Relaxed surfaces of Cu5S3 (C2/m)

Miller indices refer to the conventional cell with roughly a = 6.5 Å, b = 3.8 Å, c = 10.3 Å, beta = 106.9°. A slab's termination, or an adsorbate's site, needn't be the most stable one. Unless it was free, the lattice is the bulk crystal's, which may come from another functional.

A (201) slab (40 Cu and 24 S atoms), relaxed in PBEsol with the first 26 atoms held:
64
Lattice="7.7243 0 0 -1.9311 11.612 0 0 0 25.1635" pbc="T T F"
S 1.931 7.167 10.617
S 5.793 7.167 10.617
Cu 1.931 11.189 10.782
Cu 5.793 11.189 10.782
S 1.931 3.189 11.208
S 5.793 3.189 11.208
Cu 0 6.801 11.635
Cu 3.862 6.801 11.635
S 0 10.823 11.8
S 3.862 10.823 11.8
Cu 1.931 1.352 12.599
Cu 5.793 1.352 12.599
Cu 0 3.281 12.564
Cu 3.862 3.281 12.564
Cu 1.931 8.122 12.582
Cu 5.793 8.122 12.582
S 0 5.422 13.364
S 3.862 5.422 13.364
Cu 0 9.444 13.529
Cu 3.862 9.444 13.529
S 0 1.444 13.955
S 3.862 1.444 13.955
Cu 1.931 5.056 14.382
Cu 5.793 5.056 14.382
S 1.931 9.078 14.547
S 5.793 9.078 14.547
S 3.883 9.038 7.744
S 0 9.062 7.728
S 3.885 4.721 8.144
S 0.044 4.751 8.144
Cu 0.146 6.905 8.117
Cu 5.783 10.478 8.124
Cu 3.758 6.882 8.176
Cu 5.816 8.185 8.684
S -0.007 0.894 8.818
S 3.856 0.889 8.907
Cu 1.935 8.624 8.888
Cu 5.816 5.438 9.045
Cu 1.981 5.317 9.201
Cu 3.846 3.124 9.704
Cu 0.011 10.09 9.669
Cu 3.854 10.07 9.683
Cu 1.896 1.395 9.828
Cu 5.812 1.398 9.829
Cu -0.017 3.974 10.209
Cu 1.948 0.658 14.955
Cu 0.035 3.238 15.335
Cu 3.843 3.234 15.335
Cu 5.81 1.509 15.46
Cu -0.011 6.154 15.495
Cu 3.87 6.175 15.48
Cu 5.744 10.927 15.963
Cu 1.909 10.807 16.118
S 1.939 3.738 16.345
S 5.8 3.744 16.256
Cu 5.789 7.62 16.275
Cu 1.908 8.059 16.479
Cu 1.941 5.767 17.039
Cu -0.146 9.34 17.047
Cu 3.966 9.362 16.987
S -0.044 11.494 17.019
S 3.839 11.524 17.019
S 0 7.183 17.436
S 3.841 7.206 17.419

A (201) slab (20 Cu and 12 S atoms), relaxed in PBEsol with the first 14 atoms held:
32
Lattice="3.8621 0 0 -1.9311 11.612 0 0 0 27.111" pbc="T T F"
Cu 0 3.097 11.8
Cu 1.931 5.026 11.765
Cu 0 9.867 11.782
S 1.931 7.167 12.564
Cu 1.931 11.189 12.729
S 1.931 3.189 13.156
Cu 0 6.801 13.582
S 0 10.823 13.747
Cu 1.931 1.352 14.547
Cu 0 3.281 14.512
Cu 1.931 8.122 14.529
S 0 5.422 15.311
Cu 0 9.444 15.476
S 0 1.444 15.903
S 1.931 10.898 7.056
Cu 0 10.437 7.995
Cu 0 0.348 8.871
S 0 8.993 9.761
Cu 1.931 0.253 10.323
S 0 4.763 10.381
Cu 0 6.887 10.433
Cu 1.931 8.521 10.797
S 0 1.032 10.959
Cu 1.931 6.158 15.995
S 1.931 9.016 16.503
Cu 1.931 0.616 16.862
Cu 0 6.211 17.42
Cu 1.931 10.856 17.931
Cu 1.931 7.641 18.3
Cu 0 9.278 18.941
S 0 11.443 18.929
S 0 7.137 19.366

A (001) slab (10 Cu and 6 S atoms), relaxed in PBEsol with the first 7 atoms held:
16
Lattice="3.7842 0 0 -1.8133 3.3214 0 0 0 32.1205" pbc="T T F"
S 2.506 0.758 11.971
Cu 0.649 1.86 12.776
S 0.243 2.101 15.011
Cu -1.648 3.224 15.249
Cu 1.229 1.516 16.872
Cu -1.492 3.131 18.495
S 2.214 0.931 18.732
S 0.67 1.848 8.357
Cu -1.23 2.975 8.575
Cu 2.453 0.79 9.735
Cu -1.209 2.963 11.241
Cu 1.59 1.302 20.862
S -0.195 2.361 21.692
Cu 2.731 0.625 22.91
Cu 0.998 1.653 24.879
S 2.892 0.529 25.085

A (20-1) slab (40 Cu and 24 S atoms), relaxed in PBEsol with the first 22 atoms held:
64
Lattice="3.8621 0 0 0 19.6119 0 0 0 27.1521" pbc="T T F"
S 1.931 1.986 11.415
S 0 11.792 11.415
S 0 5.044 11.95
S 1.931 14.85 11.95
S 1.931 8.101 12.484
S 0 17.907 12.484
Cu 1.931 5.88 13.021
Cu 0 15.686 13.021
Cu 0 8.368 13.532
Cu 1.931 18.174 13.532
Cu 0 0.188 13.576
Cu 1.931 1.813 13.62
Cu 1.931 9.994 13.576
Cu 0 11.619 13.62
Cu 0 4.302 14.131
Cu 1.931 14.107 14.131
S 0 2.08 14.668
S 1.931 11.886 14.668
S 1.931 5.138 15.203
S 0 14.944 15.203
S 0 8.195 15.737
S 1.931 18.001 15.737
S 0 1.831 7.781
S 1.931 11.567 8.038
Cu 1.931 2.752 8.355
Cu 0 19.427 8.623
Cu 0 4.13 8.738
S 1.931 5.255 8.694
Cu 0 10.643 8.686
Cu 1.931 13.651 8.738
S 0 14.871 8.774
S 1.931 18.027 8.935
S 0 8.386 9.175
Cu 1.931 15.899 9.786
Cu 0 6.27 9.994
Cu 0 1.933 10.162
Cu 1.931 8.188 10.235
Cu 1.931 0.112 10.307
Cu 1.931 11.42 10.288
Cu 0 17.718 10.282
Cu 1.931 4.155 10.714
Cu 0 14.034 10.862
Cu 0 9.586 11.165
Cu 1.931 0.596 15.987
Cu 1.931 15.759 16.29
Cu 0 6.026 16.438
Cu 0 10.07 16.845
Cu 0 1.993 16.917
Cu 1.931 12.075 16.87
Cu 0 18.373 16.864
Cu 1.931 8.248 16.99
Cu 1.931 3.911 17.158
Cu 0 13.894 17.366
S 1.931 1.795 17.977
S 0 11.766 18.217
Cu 1.931 6.051 18.414
S 1.931 14.922 18.378
Cu 0 16.142 18.414
S 0 4.926 18.459
Cu 1.931 10.366 18.529
Cu 1.931 19.151 18.466
Cu 0 7.43 18.797
S 0 18.226 19.114
S 1.931 8.35 19.371

A (110) slab (20 Cu and 12 S atoms), relaxed in PBEsol with the first 12 atoms held:
32
Lattice="3.7842 0 0 -1.2286 9.9185 0 0 0 26.6815" pbc="T T F"
S 1.728 7.662 10.837
S -0.536 4.451 11.7
Cu 0.742 9.411 11.7
S 0.985 1.241 12.562
Cu 1.392 3.488 12.665
Cu 1.806 7.56 13.047
Cu 2.878 0.835 13.635
Cu -0.492 4.907 14.016
S -0.085 7.154 14.119
S 1.435 3.944 14.982
Cu -1.071 8.903 14.982
S 2.956 0.733 15.844
S -0.311 8.158 7.443
S 1.344 4.845 7.814
Cu -0.577 6.026 7.892
Cu 1.592 9.086 8.1
Cu 1.987 2.951 8.571
S 2.796 1.092 9.216
Cu 0.13 4.306 9.599
Cu -0.192 8.017 9.668
Cu 0.883 1.336 10.318
Cu 1.337 5.611 11.407
Cu 3.347 2.784 15.274
Cu 0.016 7.059 16.364
Cu 1.091 0.378 17.013
Cu 0.77 4.089 17.082
S 1.888 7.303 17.466
Cu 2.697 5.444 18.111
Cu 1.863 9.227 18.581
Cu 1.477 2.369 18.789
S 3.34 3.55 18.867
S 1.211 0.237 19.239
